Relaxed structures: KPbP

Films of KPbP with (11-20) faces were cut to different thicknesses. Each has the bulk's composition, and bare surfaces. Indices refer to the conventional cell of the ordered crystal (P63mc). The in-plane lattice was held at the bulk's, and all atoms relaxed.

KPbP (P63mc), relaxed in HSE06:
{"group": "P6_3mc", "cell": {"a": 4.148, "c": 12.689}, "sites": [["K", "2b", "1/3", "2/3", 0.0014], ["P", "2b", "1/3", "2/3", 0.3364], ["Pb", "2a", 0, 0, 0.2334]]}

The (11-20) surface of KPbP (P63mc), 4.1 Å film, relaxed in HSE06:
12
Lattice="12.6978 0 0 0 7.1831 0 0 0 15.064" pbc="T T F"
K 0.029 1.209 6.12
K 6.378 5.974 6.12
P 8.25 1.23 6.698
P 1.901 5.953 6.698
Pb 9.863 3.158 7.294
Pb 3.514 4.025 7.294
Pb 3.514 0.433 7.77
Pb 9.863 6.75 7.77
P 1.901 2.362 8.366
P 8.25 4.821 8.366
K 6.378 2.382 8.944
K 0.029 4.801 8.944

The (11-20) surface of KPbP (P63mc), 4.1 Å film, relaxed in PBEsol:
12
Lattice="12.4405 0 0 0 7.1498 0 0 0 15.064" pbc="T T F"
K 0.032 1.217 6.116
K 6.252 5.933 6.116
P 8.057 1.242 6.675
P 1.837 5.908 6.675
Pb 9.686 3.163 7.298
Pb 3.466 3.987 7.298
Pb 3.466 0.412 7.766
Pb 9.686 6.738 7.766
P 1.837 2.333 8.389
P 8.057 4.817 8.389
K 6.252 2.358 8.948
K 0.032 4.792 8.948

The (11-20) surface of KPbP (P63mc), 4.1 Å film, relaxed in r2SCAN:
12
Lattice="12.5307 0 0 0 7.2158 0 0 0 15.064" pbc="T T F"
K 0.023 1.212 6.089
K 6.288 6.004 6.089
P 8.132 1.255 6.692
P 1.867 5.961 6.692
Pb 9.749 3.216 7.256
Pb 3.484 4 7.256
Pb 3.484 0.392 7.808
Pb 9.749 6.823 7.808
P 1.867 2.353 8.372
P 8.132 4.863 8.372
K 6.288 2.396 8.975
K 0.023 4.82 8.975

The (11-20) surface of KPbP (P63mc), 6.2 Å film, relaxed in HSE06:
18
Lattice="12.6978 0 0 0 7.1831 0 0 0 17.128" pbc="T T F"
K 12.536 0.989 6.053
K 6.187 6.194 6.053
P 8.994 1.275 6.353
P 2.645 5.909 6.353
Pb 3.312 3.47 6.868
Pb 9.661 3.713 6.868
Pb 3.088 0.056 8.564
K 6.522 2.165 8.564
P 1.483 2.296 8.564
P 7.832 4.887 8.564
K 0.173 5.018 8.564
Pb 9.437 7.127 8.564
Pb 3.312 3.47 10.26
Pb 9.661 3.713 10.26
P 8.994 1.275 10.775
P 2.645 5.909 10.775
K 12.536 0.989 11.075
K 6.187 6.194 11.075

The (11-20) surface of KPbP (P63mc), 6.2 Å film, relaxed in PBEsol:
18
Lattice="12.4405 0 0 0 7.1498 0 0 0 17.128" pbc="T T F"
K 12.287 0.995 6.063
K 6.067 6.155 6.063
P 8.827 1.251 6.355
P 2.607 5.898 6.355
Pb 3.273 3.45 6.909
Pb 9.493 3.7 6.909
Pb 2.998 0.076 8.564
K 6.381 2.129 8.564
P 1.393 2.302 8.564
P 7.613 4.848 8.564
K 0.161 5.021 8.564
Pb 9.218 7.074 8.564
Pb 3.273 3.45 10.219
Pb 9.493 3.7 10.219
P 8.827 1.251 10.773
P 2.607 5.898 10.773
K 12.287 0.995 11.065
K 6.067 6.155 11.065

The (11-20) surface of KPbP (P63mc), 6.2 Å film, relaxed in r2SCAN:
18
Lattice="12.5307 0 0 0 7.2158 0 0 0 17.128" pbc="T T F"
K 12.377 0.994 6.044
K 6.112 6.221 6.044
P 8.853 1.269 6.352
P 2.588 5.946 6.352
Pb 3.286 3.502 6.859
Pb 9.552 3.713 6.859
Pb 3.064 0.064 8.564
K 6.417 2.159 8.564
P 1.463 2.321 8.564
P 7.728 4.894 8.564
K 0.151 5.056 8.564
Pb 9.33 7.152 8.564
Pb 3.286 3.502 10.269
Pb 9.552 3.713 10.269
P 8.853 1.269 10.776
P 2.588 5.946 10.776
K 12.377 0.994 11.084
K 6.112 6.221 11.084

The (11-20) surface of KPbP (P63mc), 8.3 Å film, relaxed in HSE06:
24
Lattice="12.6978 0 0 0 7.1831 0 0 0 19.1919" pbc="T T F"
K 12.585 0.965 6.136
K 6.236 6.218 6.136
P 8.973 1.033 6.541
P 2.624 6.15 6.541
Pb 9.867 3.411 7.069
Pb 3.518 3.772 7.069
K 6.411 2.09 8.277
K 0.062 5.093 8.277
P 1.633 2.452 8.43
P 7.981 4.731 8.43
Pb 3.166 0.237 8.812
Pb 9.515 6.946 8.812
Pb 9.515 3.354 10.38
Pb 3.166 3.829 10.38
P 7.981 1.14 10.762
P 1.633 6.043 10.762
K 0.062 1.501 10.915
K 6.411 5.682 10.915
Pb 3.518 0.181 12.123
Pb 9.867 7.002 12.123
P 2.624 2.558 12.651
P 8.973 4.625 12.651
K 6.236 2.626 13.056
K 12.585 4.557 13.056

The (11-20) surface of KPbP (P63mc), 8.3 Å film, relaxed in PBEsol:
24
Lattice="12.4405 0 0 0 7.1498 0 0 0 19.1919" pbc="T T F"
K 12.399 1.033 6.115
K 6.179 6.117 6.115
P 8.882 0.937 6.567
P 2.662 6.213 6.567
Pb 9.705 3.341 7.144
Pb 3.485 3.809 7.144
K 6.258 1.952 8.212
K 0.038 5.198 8.212
P 1.484 2.539 8.446
P 7.704 4.61 8.446
Pb 3.042 0.348 8.857
Pb 9.262 6.802 8.857
Pb 9.262 3.227 10.334
Pb 3.042 3.923 10.334
P 7.704 1.035 10.746
P 1.484 6.114 10.746
K 0.038 1.623 10.98
K 6.258 5.527 10.98
Pb 3.485 0.234 12.048
Pb 9.705 6.916 12.048
P 2.662 2.638 12.625
P 8.882 4.512 12.625
K 6.179 2.542 13.077
K 12.399 4.608 13.077

The (11-20) surface of KPbP (P63mc), 8.3 Å film, relaxed in r2SCAN:
24
Lattice="12.5307 0 0 0 7.2158 0 0 0 19.1919" pbc="T T F"
K 12.405 0.945 6.132
K 6.14 6.271 6.132
P 8.839 1.078 6.503
P 2.574 6.138 6.503
Pb 9.691 3.484 6.878
Pb 3.426 3.732 6.878
K 6.309 2.141 8.286
K 0.044 5.075 8.286
P 1.652 2.44 8.436
P 7.917 4.775 8.436
Pb 3.176 0.184 8.799
Pb 9.442 7.032 8.799
Pb 9.442 3.424 10.393
Pb 3.176 3.792 10.393
P 7.917 1.167 10.756
P 1.652 6.048 10.756
K 0.044 1.467 10.906
K 6.309 5.749 10.906
Pb 3.426 0.124 12.314
Pb 9.691 7.092 12.314
P 2.574 2.53 12.689
P 8.839 4.686 12.689
K 6.14 2.663 13.06
K 12.405 4.552 13.06
